Relaxed surfaces of BC (Fm-3m)

Miller indices refer to the conventional cell with roughly a = 3.7 Å. A slab's termination, or an adsorbate's site, needn't be the most stable one. Unless it was free, the lattice is the bulk crystal's, which may come from another functional.

A (100) slab (9 B and 9 C atoms), relaxed in r2SCAN with the first 6 atoms held:
18
Lattice="2.5391 0 0 0 2.5391 0 0 0 27.5435" pbc="T T F"
C 0 0 11.976
B 1.27 1.27 11.976
B 0 0 13.772
C 1.27 1.27 13.772
C 0 0 15.567
B 1.27 1.27 15.567
C 1.27 1.27 6.208
B 0 0 6.267
B 1.27 1.27 7.794
C 0 0 8.25
B 0 0 9.858
C 1.27 1.27 10.308
C 1.27 1.27 17.235
B 0 0 17.686
C 0 0 19.294
B 1.27 1.27 19.75
B 0 0 21.277
C 1.27 1.27 21.336

A (110) slab (12 B and 12 C atoms), relaxed in r2SCAN with the first 8 atoms held:
24
Lattice="2.5391 0 0 0 3.5909 0 0 0 27.1453" pbc="T T F"
B 0 0 11.668
C 0 1.795 11.668
C 1.27 0 12.938
B 1.27 1.795 12.938
B 0 0 14.207
C 0 1.795 14.207
C 1.27 0 15.477
B 1.27 1.795 15.477
B 0 0 6.091
C 0 1.795 6.407
C 1.27 0 6.755
B 1.27 1.795 7.491
C 0 1.795 8.402
B 0 0 9.208
C 1.27 0 10.089
B 1.27 1.795 10.742
B 0 0 16.404
C 0 1.795 17.057
B 1.27 1.795 17.937
C 1.27 0 18.743
B 0 0 19.654
C 0 1.795 20.391
C 1.27 0 20.738
B 1.27 1.795 21.054

A (210) slab (15 B and 15 C atoms), relaxed in r2SCAN with the first 10 atoms held:
30
Lattice="3.5909 0 0 -1.7954 4.0147 0 0 0 24.4213" pbc="T T F"
C 0 2.409 10.605
B 1.795 2.409 10.605
C 0 0 11.408
B 1.795 0 11.408
B 0 1.606 12.211
C 1.795 1.606 12.211
C 0 3.212 13.014
B 1.795 3.212 13.014
C 0 0.803 13.817
B 1.795 0.803 13.817
C 1.795 2.451 6.428
B 0 2.406 6.718
B 1.795 1.159 7.13
C 0 3.752 7.539
B 1.795 3.553 7.649
C 0 1.173 7.793
C 1.795 3.324 9.246
B 0 3.539 9.158
B 0 1.031 9.408
C 1.795 0.875 9.967
C 1.795 2.337 14.455
B 0 2.181 15.013
C 0 3.903 15.175
B 1.795 3.688 15.263
C 0 2.038 16.629
B 0 3.674 16.773
C 1.795 3.475 16.882
B 1.795 2.053 17.292
B 0 0.806 17.703
C 1.795 0.761 17.993
